Relaxed structures from a DFT study of these cases:
- the reaction MoO2Cl2 → MoO2Cl* + Cl* at a full inhibitor layer of 3-hexyne (bound by hexyne → C6H9* + ½ H2; 2.7 per nm²) on bare Cu(111)
- MoO2Cl2 adsorbed on a full inhibitor layer of 3-hexyne (bound by hexyne → C6H9* + ½ H2; 2.7 per nm²), less one molecule per cell, on bare Cu(111)
- the reaction MoO2Cl2 → MoO2Cl* + Cl* at a full inhibitor layer of 3-hexyne (bound by hexyne → C6H9* + ½ H2; 2.7 per nm²), less one molecule per cell, on bare Cu(111)

They can include metastable forms and reference structures, such as a clean host or a free molecule. Learned potentials proposed many of the starting structures, and made any amorphous part.

A slab (C24Cu108H36), relaxed in r2SCAN+rVV10 with the first 54 atoms held:
168
Lattice="13.0813 0 0 -6.5407 11.3288 0 0 0 25" pbc="T T F"
Cu 2.907 0 6
Cu 7.267 0 6
Cu 11.628 0 6
Cu 0.727 1.259 6
Cu 5.087 1.259 6
Cu 9.448 1.259 6
Cu -1.454 2.518 6
Cu 2.907 2.518 6
Cu 7.267 2.518 6
Cu 0.727 3.776 6
Cu 5.087 3.776 6
Cu 9.448 3.776 6
Cu -1.454 5.035 6
Cu 2.907 5.035 6
Cu 7.267 5.035 6
Cu -3.634 6.294 6
Cu 0.727 6.294 6
Cu 5.087 6.294 6
Cu -1.454 7.553 6
Cu 2.907 7.553 6
Cu 7.267 7.553 6
Cu -3.634 8.811 6
Cu 0.727 8.811 6
Cu 5.087 8.811 6
Cu -5.814 10.07 6
Cu -1.453 10.07 6
Cu 2.907 10.07 6
Cu 1.454 0 8.056
Cu 5.814 0 8.056
Cu 10.174 0 8.056
Cu -0.727 1.259 8.056
Cu 3.634 1.259 8.056
Cu 7.994 1.259 8.056
Cu 1.454 2.518 8.056
Cu 5.814 2.518 8.056
Cu 10.174 2.518 8.056
Cu -0.727 3.776 8.056
Cu 3.634 3.776 8.056
Cu 7.994 3.776 8.056
Cu -2.907 5.035 8.056
Cu 1.454 5.035 8.056
Cu 5.814 5.035 8.056
Cu -0.727 6.294 8.056
Cu 3.634 6.294 8.056
Cu 7.994 6.294 8.056
Cu -2.907 7.553 8.056
Cu 1.454 7.553 8.056
Cu 5.814 7.553 8.056
Cu -5.087 8.811 8.056
Cu -0.727 8.811 8.056
Cu 3.634 8.811 8.056
Cu -2.907 10.07 8.056
Cu 1.454 10.07 8.056
Cu 5.814 10.07 8.056
Cu 8.733 0.004 10.092
Cu 2.139 1.235 10.121
Cu 10.897 1.239 10.123
Cu 6.531 1.264 10.098
Cu -0.001 2.519 10.111
Cu 4.361 2.491 10.079
Cu 8.753 2.495 10.1
Cu 2.178 3.72 10.117
Cu -2.16 3.775 10.122
Cu 6.546 3.789 10.098
Cu -0.004 5.025 10.137
Cu 4.324 5.025 10.119
Cu 8.7 5.037 10.09
Cu -2.172 6.274 10.102
Cu 2.162 6.273 10.066
Cu 6.516 6.29 10.102
Cu 0 7.535 10.105
Cu 4.357 7.526 10.114
Cu 8.708 7.542 10.086
Cu -2.176 8.831 10.091
Cu 2.166 8.81 10.06
Cu 6.522 8.763 10.117
Cu -4.355 10.077 10.102
Cu -0.031 10.082 10.102
Cu -2.195 11.326 10.141
Cu 6.517 11.302 10.083
Cu 4.379 10.043 10.154
Cu 7.297 0.018 12.088
Cu -1.473 2.573 12.145
Cu 7.311 2.568 12.086
Cu 5.072 3.751 12.075
Cu 9.428 3.834 12.079
Cu -3.59 6.296 12.112
Cu -1.46 7.602 12.09
Cu 2.863 7.559 12.057
Cu -3.637 8.796 12.091
Cu 0.717 8.852 12.105
Cu 2.868 10.024 12.089
Cu 7.264 10.011 12.07
Cu 0.604 1.205 12.173
Cu 9.431 1.246 12.244
Cu 5.22 1.313 12.197
Cu 2.937 2.42 12.171
Cu 0.759 3.688 12.199
Cu 2.819 5.008 12.154
Cu 7.241 5.073 12.188
Cu 4.983 6.187 12.201
Cu 0.733 6.407 12.173
Cu 7.367 7.526 12.2
Cu 5.068 8.737 12.246
Cu 5.072 11.199 12.227
Cu -3.775 11.303 12.215
Cu -1.447 5.067 12.256
Cu -1.483 10.067 12.252
C 3.69 1.213 13.648
C 4.552 0.146 13.691
C 12.243 1.322 13.708
C 1.409 5.15 13.685
C 6.535 6.333 13.699
C 5.635 7.343 13.744
C 10.909 1.171 13.763
C 0.089 4.88 13.753
C 9.657 1.124 14.357
C -1.15 4.947 14.369
C 5.069 8.43 14.382
C -1.645 10.373 14.445
H 3.99 8.428 14.528
H 9.28 0.132 14.603
H -1.655 4.006 14.568
H -0.596 10.123 14.587
H 9.332 3.235 14.685
H 0.679 2.294 14.813
H 2.707 2.741 14.803
H 7.14 4.569 14.761
H 3.243 4.858 14.767
H 5.176 3.21 14.861
C 2.279 5.354 14.921
H 2.518 6.426 14.942
H -1.055 7.032 14.863
H 6.907 9.405 14.917
H 0.682 0.567 15.002
C 0.018 1.437 14.961
C 3.433 1.941 14.96
C 7.013 5.636 14.967
H -2.666 6.322 15.033
H -3.666 9.972 15.041
H 7.941 2.215 15.054
C 9.031 2.271 15.105
H 8.025 6.013 15.16
C -1.598 6.136 15.173
C 5.863 9.369 15.242
H 5.452 10.376 15.19
H -2.564 8.622 15.318
C -2.65 9.708 15.343
C 4.704 2.52 15.569
H 2.975 1.231 15.661
H 5.424 1.73 15.794
H 5.099 5.551 15.98
H 9.325 2.246 16.163
H 1.374 3.881 16.245
C 1.665 4.934 16.249
C 6.131 5.833 16.194
H -1.422 5.975 16.244
C -0.737 1.602 16.274
H -1.306 2.534 16.283
H 5.838 9.055 16.294
H -2.502 10.029 16.382
H 11.646 0.783 16.453
H 4.484 3.064 16.491
H 0.777 5.522 16.478
H 6.132 6.872 16.523
H 6.487 5.214 17.02
H -0.032 1.633 17.109
H 2.385 5.081 17.058

A slab (C24Cl2Cu108H36MoO2), relaxed in r2SCAN+rVV10 with the first 54 atoms held:
173
Lattice="13.0813 0 0 -6.5407 11.3288 0 0 0 25" pbc="T T F"
Cu 2.907 0 6
Cu 7.267 0 6
Cu 11.628 0 6
Cu 0.727 1.259 6
Cu 5.087 1.259 6
Cu 9.448 1.259 6
Cu -1.454 2.518 6
Cu 2.907 2.518 6
Cu 7.267 2.518 6
Cu 0.727 3.776 6
Cu 5.087 3.776 6
Cu 9.448 3.776 6
Cu -1.454 5.035 6
Cu 2.907 5.035 6
Cu 7.267 5.035 6
Cu -3.634 6.294 6
Cu 0.727 6.294 6
Cu 5.087 6.294 6
Cu -1.454 7.553 6
Cu 2.907 7.553 6
Cu 7.267 7.553 6
Cu -3.634 8.811 6
Cu 0.727 8.811 6
Cu 5.087 8.811 6
Cu -5.814 10.07 6
Cu -1.453 10.07 6
Cu 2.907 10.07 6
Cu 1.454 0 8.056
Cu 5.814 0 8.056
Cu 10.174 0 8.056
Cu -0.727 1.259 8.056
Cu 3.634 1.259 8.056
Cu 7.994 1.259 8.056
Cu 1.454 2.518 8.056
Cu 5.814 2.518 8.056
Cu 10.174 2.518 8.056
Cu -0.727 3.776 8.056
Cu 3.634 3.776 8.056
Cu 7.994 3.776 8.056
Cu -2.907 5.035 8.056
Cu 1.454 5.035 8.056
Cu 5.814 5.035 8.056
Cu -0.727 6.294 8.056
Cu 3.634 6.294 8.056
Cu 7.994 6.294 8.056
Cu -2.907 7.553 8.056
Cu 1.454 7.553 8.056
Cu 5.814 7.553 8.056
Cu -5.087 8.811 8.056
Cu -0.727 8.811 8.056
Cu 3.634 8.811 8.056
Cu -2.907 10.07 8.056
Cu 1.454 10.07 8.056
Cu 5.814 10.07 8.056
Cu 2.182 8.823 10.043
Cu 8.704 0.025 10.147
Cu 2.154 1.218 10.131
Cu 6.524 1.242 10.126
Cu 10.899 1.239 10.123
Cu -0.006 2.515 10.112
Cu 4.358 2.484 10.085
Cu 8.75 2.505 10.142
Cu 2.148 3.744 10.08
Cu -2.17 3.766 10.144
Cu 6.539 3.784 10.08
Cu 0 5.019 10.106
Cu 4.321 5.022 10.083
Cu 8.703 5.025 10.099
Cu -2.164 6.279 10.109
Cu 2.155 6.278 10.067
Cu 6.529 6.297 10.091
Cu -0.01 7.536 10.107
Cu 4.37 7.536 10.088
Cu 8.707 7.539 10.103
Cu -2.187 8.807 10.109
Cu 4.38 10.048 10.139
Cu -4.356 10.071 10.111
Cu -0.016 10.088 10.09
Cu -2.177 11.322 10.093
Cu 6.533 11.291 10.104
Cu 6.529 8.789 10.156
Cu 2.858 7.562 12.016
Cu 0.767 8.847 12.035
Cu 2.887 2.508 12.086
Cu 7.264 2.562 12.083
Cu 5.051 3.749 12.065
Cu 2.811 5.001 12.116
Cu 4.957 6.177 12.123
Cu -3.607 6.305 12.082
Cu -3.607 8.78 12.115
Cu -5.778 10.04 12.149
Cu -1.454 10.035 12.134
Cu 2.896 10.054 12.081
Cu 2.983 0.026 12.206
Cu 7.286 0.019 12.243
Cu 0.709 1.205 12.161
Cu 5.077 1.356 12.228
Cu -1.423 2.553 12.182
Cu 0.742 3.693 12.249
Cu 9.422 3.782 12.158
Cu -1.327 5.035 12.211
Cu 7.184 5.056 12.153
Cu 0.753 6.392 12.196
Cu 7.294 7.489 12.197
Cu -1.411 7.592 12.162
Cu 5.111 11.193 12.193
Cu 9.476 1.261 12.287
Cu 5.023 8.736 12.263
O 9.826 5.053 13.637
C 4.417 0.007 13.715
C -0.683 1.183 13.673
C 11.054 1.222 13.742
C 1.417 5.105 13.66
C 6.382 6.352 13.682
C -0.778 11.267 13.695
C 0.048 5.059 13.773
C 5.377 7.25 13.764
Cl -4.781 9.007 14.096
O -1.357 7.871 14.199
H 3.551 8.124 14.325
C 0.44 11.183 14.345
C 9.85 1.217 14.419
H 3.42 5.375 14.395
C 4.636 8.219 14.396
Mo -2.423 6.516 14.49
H 7.674 4.898 14.614
H 0.462 9.042 14.613
H 9.469 0.235 14.679
H 7.39 0.794 14.699
H 1.054 1.667 14.797
H 2.888 3.014 14.789
C 2.431 5.119 14.789
C 0.159 1.058 14.934
H 9.794 3.307 14.94
H 5.313 4.057 14.92
C 6.856 5.567 14.892
H 0.513 0.023 14.978
H 2.729 0.453 14.961
C -0.792 5.21 14.999
H 2 9.833 15.014
C 0.911 9.938 15.045
C 3.738 0.06 15.078
H 8.246 2.501 15.12
C 9.327 2.368 15.229
H -1.354 4.285 15.167
H 4.765 10.139 15.359
H -2.92 10.356 15.418
C 2.529 3.774 15.494
H 2.181 5.916 15.494
C 5.129 9.118 15.494
H 6.215 9.14 15.543
C 5.771 4.78 15.604
H 7.293 6.305 15.573
H 4.767 1.859 15.732
H 1.56 3.449 15.871
H 4.987 5.438 15.983
C 4.501 0.873 16.118
H 0.615 9.976 16.102
C -0.525 1.436 16.24
H -0.87 2.472 16.225
H 0.264 6.712 16.16
H 9.527 2.186 16.292
H 3.229 3.815 16.33
C -0.171 5.72 16.296
H 5.421 0.373 16.422
H 11.694 0.799 16.444
H 6.194 4.231 16.449
H 4.746 8.758 16.457
Cl -3.433 6.739 16.564
H 0.603 5.055 16.685
H 3.887 1.012 17.01
H 0.176 1.325 17.071
H -0.942 5.804 17.061

A slab (C24Cl2Cu108H36MoO2), relaxed in r2SCAN+rVV10 with the first 54 atoms held:
173
Lattice="13.0813 0 0 -6.5407 11.3288 0 0 0 25" pbc="T T F"
Cu 2.907 0 6
Cu 7.267 0 6
Cu 11.628 0 6
Cu 0.727 1.259 6
Cu 5.087 1.259 6
Cu 9.448 1.259 6
Cu -1.454 2.518 6
Cu 2.907 2.518 6
Cu 7.267 2.518 6
Cu 0.727 3.776 6
Cu 5.087 3.776 6
Cu 9.448 3.776 6
Cu -1.454 5.035 6
Cu 2.907 5.035 6
Cu 7.267 5.035 6
Cu -3.634 6.294 6
Cu 0.727 6.294 6
Cu 5.087 6.294 6
Cu -1.454 7.553 6
Cu 2.907 7.553 6
Cu 7.267 7.553 6
Cu -3.634 8.811 6
Cu 0.727 8.811 6
Cu 5.087 8.811 6
Cu -5.814 10.07 6
Cu -1.453 10.07 6
Cu 2.907 10.07 6
Cu 1.454 0 8.056
Cu 5.814 0 8.056
Cu 10.174 0 8.056
Cu -0.727 1.259 8.056
Cu 3.634 1.259 8.056
Cu 7.994 1.259 8.056
Cu 1.454 2.518 8.056
Cu 5.814 2.518 8.056
Cu 10.174 2.518 8.056
Cu -0.727 3.776 8.056
Cu 3.634 3.776 8.056
Cu 7.994 3.776 8.056
Cu -2.907 5.035 8.056
Cu 1.454 5.035 8.056
Cu 5.814 5.035 8.056
Cu -0.727 6.294 8.056
Cu 3.634 6.294 8.056
Cu 7.994 6.294 8.056
Cu -2.907 7.553 8.056
Cu 1.454 7.553 8.056
Cu 5.814 7.553 8.056
Cu -5.087 8.811 8.056
Cu -0.727 8.811 8.056
Cu 3.634 8.811 8.056
Cu -2.907 10.07 8.056
Cu 1.454 10.07 8.056
Cu 5.814 10.07 8.056
Cu 2.181 8.826 10.046
Cu 2.146 1.22 10.123
Cu 6.522 1.236 10.125
Cu 10.891 1.242 10.124
Cu -0.002 2.519 10.108
Cu 4.358 2.482 10.079
Cu 8.745 2.504 10.136
Cu 2.153 3.746 10.073
Cu -2.171 3.77 10.131
Cu 6.542 3.779 10.075
Cu 0.005 5.022 10.113
Cu 4.329 5.027 10.081
Cu 8.701 5.027 10.097
Cu -2.16 6.28 10.114
Cu 2.158 6.281 10.067
Cu 6.528 6.299 10.087
Cu -0.003 7.531 10.115
Cu 4.368 7.539 10.088
Cu 8.71 7.539 10.123
Cu -2.191 8.794 10.139
Cu 6.529 8.78 10.128
Cu -4.343 10.057 10.108
Cu -0.023 10.082 10.105
Cu 4.382 10.057 10.144
Cu -2.175 11.317 10.091
Cu 6.518 11.312 10.08
Cu 8.694 0.022 10.155
Cu 2.87 7.574 12.022
Cu 0.769 8.847 12.048
Cu 2.886 2.505 12.075
Cu 7.254 2.549 12.078
Cu 5.054 3.746 12.053
Cu 9.412 3.769 12.136
Cu 2.836 5.004 12.101
Cu 7.188 5.066 12.14
Cu 4.969 6.195 12.122
Cu -3.596 6.312 12.079
Cu -5.789 10.054 12.06
Cu 2.904 10.052 12.088
Cu 2.944 0.012 12.179
Cu 0.699 1.202 12.171
Cu 5.055 1.337 12.21
Cu -1.421 2.558 12.156
Cu 0.759 3.698 12.239
Cu -1.303 5.025 12.219
Cu 0.777 6.373 12.213
Cu 7.284 7.531 12.21
Cu -1.389 7.583 12.174
Cu -3.66 8.798 12.189
Cu 5.059 8.756 12.243
Cu -1.476 10.028 12.155
Cu 5.111 11.222 12.216
Cu 7.26 0.016 12.272
Cu 9.463 1.252 12.285
O 9.895 5.045 13.569
C 4.354 0.006 13.7
C -0.709 1.296 13.699
C 1.505 5.131 13.687
C 6.382 6.225 13.684
C 5.599 7.312 13.748
C 11.031 1.248 13.761
C 0.153 4.918 13.811
C -0.85 11.259 13.768
O -1.106 7.657 14.225
C 9.812 1.235 14.413
H 3.391 5.861 14.421
Cl -4.157 8.244 14.381
C 4.922 8.353 14.352
C 0.375 11.2 14.394
H 3.568 3.39 14.529
Mo -2.26 6.389 14.526
H 3.846 8.222 14.47
H 9.449 0.251 14.689
H 7.307 0.821 14.742
H 0.428 9.063 14.687
H 0.839 2.181 14.837
H 6.215 4.432 14.814
C 2.545 5.278 14.799
H -3.953 10.852 14.79
H 9.738 3.329 14.94
H 7.788 5.186 14.905
C 6.715 5.403 14.923
H 1.996 9.855 14.912
C 3.52 0.06 14.972
H 0.761 0.451 14.98
C 0.139 1.349 14.963
H 8.181 2.534 15.023
H -1.348 4.005 14.957
C -0.717 4.898 15.002
H 6.616 9.504 15.013
H 3.245 1.109 15.127
C 0.917 9.964 15.058
C 9.252 2.391 15.195
H 5.053 10.329 15.163
C 3.098 3.964 15.339
C 5.561 9.37 15.25
H 2.113 5.869 15.61
H 2.32 3.341 15.782
H -2.031 9.783 16.028
H 3.857 4.153 16.103
H 0.735 10.023 16.138
C 6.34 6.056 16.245
C -2.337 10.816 16.205
C -0.607 1.491 16.283
H 9.391 2.204 16.267
H -1.192 2.41 16.318
H 5.27 6.275 16.294
H 5.487 9.043 16.295
C -0.107 5.054 16.389
H 6.893 6.986 16.38
H 5.085 0.069 16.481
H 11.798 0.655 16.462
H 0.718 4.358 16.561
H 0.259 6.068 16.564
Cl -3.115 6.176 16.689
H 0.11 1.522 17.107
H -0.868 4.858 17.142
H 6.596 5.394 17.074
H -3.027 10.822 17.052

A slab (C24Cl2Cu108H36MoO2, net moment 0.9 μB), relaxed in r2SCAN+rVV10 with the first 54 atoms held:
173
Lattice="13.0813 0 0 -6.5407 11.3288 0 0 0 25" pbc="T T F"
Cu 2.907 0 6
Cu 7.267 0 6
Cu 11.628 0 6
Cu 0.727 1.259 6
Cu 5.087 1.259 6
Cu 9.448 1.259 6
Cu -1.454 2.518 6
Cu 2.907 2.518 6
Cu 7.267 2.518 6
Cu 0.727 3.776 6
Cu 5.087 3.776 6
Cu 9.448 3.776 6
Cu -1.454 5.035 6
Cu 2.907 5.035 6
Cu 7.267 5.035 6
Cu -3.634 6.294 6
Cu 0.727 6.294 6
Cu 5.087 6.294 6
Cu -1.454 7.553 6
Cu 2.907 7.553 6
Cu 7.267 7.553 6
Cu -3.634 8.811 6
Cu 0.727 8.811 6
Cu 5.087 8.811 6
Cu -5.814 10.07 6
Cu -1.453 10.07 6
Cu 2.907 10.07 6
Cu 1.454 0 8.056
Cu 5.814 0 8.056
Cu 10.174 0 8.056
Cu -0.727 1.259 8.056
Cu 3.634 1.259 8.056
Cu 7.994 1.259 8.056
Cu 1.454 2.518 8.056
Cu 5.814 2.518 8.056
Cu 10.174 2.518 8.056
Cu -0.727 3.776 8.056
Cu 3.634 3.776 8.056
Cu 7.994 3.776 8.056
Cu -2.907 5.035 8.056
Cu 1.454 5.035 8.056
Cu 5.814 5.035 8.056
Cu -0.727 6.294 8.056
Cu 3.634 6.294 8.056
Cu 7.994 6.294 8.056
Cu -2.907 7.553 8.056
Cu 1.454 7.553 8.056
Cu 5.814 7.553 8.056
Cu -5.087 8.811 8.056
Cu -0.727 8.811 8.056
Cu 3.634 8.811 8.056
Cu -2.907 10.07 8.056
Cu 1.454 10.07 8.056
Cu 5.814 10.07 8.056
Cu 2.182 8.825 10.042
Cu 8.706 0.027 10.147
Cu 2.154 1.218 10.131
Cu 6.525 1.243 10.126
Cu 10.902 1.24 10.125
Cu -0.006 2.515 10.113
Cu 4.359 2.484 10.085
Cu 8.751 2.505 10.143
Cu 2.149 3.743 10.078
Cu 6.539 3.783 10.082
Cu 0.006 5.021 10.102
Cu 4.322 5.023 10.081
Cu 8.699 5.017 10.088
Cu -2.161 6.281 10.11
Cu 2.154 6.28 10.068
Cu 6.53 6.297 10.092
Cu -0.01 7.535 10.114
Cu 4.371 7.536 10.088
Cu 8.709 7.538 10.102
Cu -2.185 8.804 10.113
Cu 4.381 10.048 10.138
Cu -4.356 10.072 10.109
Cu -0.015 10.088 10.089
Cu -2.176 11.322 10.092
Cu 6.534 11.291 10.102
Cu -2.168 3.772 10.153
Cu 6.53 8.787 10.156
Cu 2.861 7.567 12.016
Cu 0.767 8.849 12.038
Cu 2.889 2.506 12.085
Cu 7.266 2.563 12.083
Cu 5.049 3.749 12.065
Cu 2.814 5.004 12.108
Cu 4.959 6.178 12.123
Cu -3.611 6.29 12.054
Cu -3.614 8.786 12.105
Cu -5.778 10.04 12.149
Cu -1.456 10.031 12.132
Cu 2.897 10.057 12.08
Cu 2.983 0.027 12.206
Cu 7.287 0.019 12.242
Cu 0.708 1.203 12.16
Cu 5.08 1.356 12.228
Cu -1.425 2.567 12.193
Cu 0.747 3.69 12.244
Cu 9.426 3.792 12.161
Cu -1.309 5.05 12.211
Cu 7.177 5.054 12.156
Cu 0.761 6.4 12.215
Cu 7.294 7.488 12.198
Cu -1.412 7.589 12.177
Cu 5.113 11.194 12.19
Cu 9.478 1.265 12.288
Cu 5.025 8.738 12.263
C 4.414 0.004 13.713
C 11.056 1.225 13.739
C 12.401 1.174 13.673
C 1.439 5.088 13.657
O 9.721 5.129 13.679
C 6.378 6.354 13.689
C -0.78 11.264 13.689
C 0.069 5.048 13.786
C 5.376 7.255 13.765
Cl -4.77 8.971 14.102
O -1.476 7.877 14.202
H 3.55 8.13 14.326
C 0.438 11.165 14.341
C 9.851 1.213 14.416
H 3.449 5.343 14.377
C 4.636 8.227 14.395
H 7.66 4.905 14.64
Mo -2.392 6.431 14.571
H 0.453 9.019 14.576
H 9.477 0.229 14.683
H 7.393 0.768 14.706
H 1.052 1.652 14.805
H 2.925 2.985 14.761
C 2.462 5.088 14.777
C 0.159 1.038 14.934
H 9.791 3.303 14.928
C 6.855 5.59 14.912
H 0.519 0.004 14.964
H 2.732 0.453 14.965
H 5.313 4.086 14.985
C -0.74 5.161 15.04
H 1.979 9.806 15.025
C 0.891 9.909 15.033
C 3.739 0.053 15.078
H 8.244 2.498 15.11
C 9.325 2.366 15.221
H -1.284 4.221 15.197
H 4.762 10.145 15.359
H -2.926 10.346 15.409
C 2.562 3.738 15.472
H 2.224 5.882 15.49
C 5.129 9.125 15.492
H 6.215 9.15 15.537
C 5.77 4.827 15.649
H 7.309 6.337 15.574
H 4.79 1.835 15.743
H 1.593 3.406 15.844
H 4.985 5.494 16.011
C 4.511 0.85 16.123
H 0.569 9.929 16.084
C -0.525 1.394 16.246
H -0.871 2.43 16.25
H 0.301 6.663 16.217
H 9.524 2.192 16.286
H 3.259 3.774 16.31
C -0.105 5.656 16.337
H 5.424 0.338 16.426
H 11.694 0.755 16.44
H 6.194 4.301 16.508
H 4.751 8.764 16.456
H 0.696 5.006 16.693
Cl -3.338 6.569 16.686
H 3.897 0.992 17.015
H 0.176 1.27 17.074
H -0.86 5.701 17.12

A slab (C18Cl2Cu108H27MoO2), relaxed in r2SCAN+rVV10 with the first 54 atoms held:
158
Lattice="13.0813 0 0 -6.5407 11.3288 0 0 0 22.5" pbc="T T F"
Cu 2.907 0 6
Cu 7.267 0 6
Cu 11.628 0 6
Cu 0.727 1.259 6
Cu 5.087 1.259 6
Cu 9.448 1.259 6
Cu -1.454 2.518 6
Cu 2.907 2.518 6
Cu 7.267 2.518 6
Cu 0.727 3.776 6
Cu 5.087 3.776 6
Cu 9.448 3.776 6
Cu -1.454 5.035 6
Cu 2.907 5.035 6
Cu 7.267 5.035 6
Cu -3.634 6.294 6
Cu 0.727 6.294 6
Cu 5.087 6.294 6
Cu -1.454 7.553 6
Cu 2.907 7.553 6
Cu 7.267 7.553 6
Cu -3.634 8.811 6
Cu 0.727 8.811 6
Cu 5.087 8.811 6
Cu -5.814 10.07 6
Cu -1.453 10.07 6
Cu 2.907 10.07 6
Cu 1.454 0 8.056
Cu 5.814 0 8.056
Cu 10.174 0 8.056
Cu -0.727 1.259 8.056
Cu 3.634 1.259 8.056
Cu 7.994 1.259 8.056
Cu 1.454 2.518 8.056
Cu 5.814 2.518 8.056
Cu 10.174 2.518 8.056
Cu -0.727 3.776 8.056
Cu 3.634 3.776 8.056
Cu 7.994 3.776 8.056
Cu -2.907 5.035 8.056
Cu 1.454 5.035 8.056
Cu 5.814 5.035 8.056
Cu -0.727 6.294 8.056
Cu 3.634 6.294 8.056
Cu 7.994 6.294 8.056
Cu -2.907 7.553 8.056
Cu 1.454 7.553 8.056
Cu 5.814 7.553 8.056
Cu -5.087 8.811 8.056
Cu -0.727 8.811 8.056
Cu 3.634 8.811 8.056
Cu -2.907 10.07 8.056
Cu 1.454 10.07 8.056
Cu 5.814 10.07 8.056
Cu 8.692 0.003 10.132
Cu 13.065 0.002 10.121
Cu 2.158 1.224 10.143
Cu 6.522 1.244 10.117
Cu 10.879 1.23 10.071
Cu 0.008 2.507 10.126
Cu 4.355 2.5 10.091
Cu 8.72 2.514 10.091
Cu 2.16 3.758 10.076
Cu 6.526 3.799 10.079
Cu 10.904 3.767 10.14
Cu -0.007 5.019 10.132
Cu 4.317 5.047 10.124
Cu 8.713 4.998 10.132
Cu -2.175 6.261 10.087
Cu 2.168 6.288 10.081
Cu 6.519 6.298 10.09
Cu 0.008 7.529 10.093
Cu 4.375 7.541 10.128
Cu 8.718 7.535 10.078
Cu -2.174 8.813 10.072
Cu 2.18 8.816 10.072
Cu 6.541 8.783 10.114
Cu 4.38 10.035 10.136
Cu -4.351 10.069 10.091
Cu -0.025 10.082 10.106
Cu -2.172 11.326 10.099
Cu 7.221 2.583 12.047
Cu 9.406 1.252 12.122
Cu 11.632 2.424 12.078
Cu 2.904 2.508 12.086
Cu 5.045 3.79 12.091
Cu -3.591 6.265 12.103
Cu -1.457 7.549 12.06
Cu 2.898 7.585 12.08
Cu -3.62 8.771 12.089
Cu 0.739 8.826 12.075
Cu -5.771 10.059 12.08
Cu 2.892 10.058 12.119
Cu 0.758 1.189 12.249
Cu 5.068 1.359 12.213
Cu 0.724 3.678 12.195
Cu 9.429 3.777 12.218
Cu -1.454 5.016 12.242
Cu 2.811 5.011 12.167
Cu 7.221 5.076 12.157
Cu 4.969 6.227 12.236
Cu 0.742 6.411 12.183
Cu 7.39 7.536 12.164
Cu -1.493 9.971 12.189
Cu -3.566 11.292 12.192
Cu 0.704 11.32 12.225
Cu 5.06 11.293 12.158
Cu 5.133 8.79 12.252
C 5.76 0.153 13.744
C 0.051 5.112 13.717
C 1.395 5.052 13.659
C 6.602 6.302 13.651
C 5.737 7.358 13.729
C -2.12 11.303 13.683
O 9.32 2.381 13.9
C 6.981 0.025 14.37
C -1.171 5.184 14.356
C 5.436 8.509 14.423
H 7.565 0.926 14.548
Mo 10.809 1.56 14.495
Cl 0.223 1.713 14.572
H -1.282 7.332 14.581
H 4.398 8.771 14.611
H 7.924 4.957 14.702
H -3.996 11.141 14.746
O 4.005 11.237 14.75
H -1.571 4.256 14.751
H 3.219 4.74 14.763
H 2.639 7.196 14.826
H 0.284 9.247 14.801
H 3.327 2.199 14.903
H 5.608 4.004 14.874
C 7.066 5.599 14.922
H 7.483 8.98 14.883
C 3.59 0.056 14.959
C 2.198 5.082 14.953
C -1.697 6.423 15.027
H -2.786 6.481 14.961
H 1.88 9.951 15.134
H 6.352 10.328 15.123
C 6.476 9.249 15.213
C 0.806 10.133 15.17
C 2.226 6.485 15.549
C 3.674 1.433 15.606
C 5.969 4.766 15.574
H 7.411 6.373 15.62
H -2.577 10.615 15.646
H 1.741 4.372 15.652
H 1.22 6.821 15.808
H 4.701 1.673 15.886
H 5.124 5.393 15.863
H -1.427 6.4 16.09
H 0.529 10.282 16.222
H 6.381 9 16.277
H 3.043 1.482 16.495
H 6.349 4.26 16.464
H 2.842 6.514 16.45
Cl 10.964 2.605 16.581
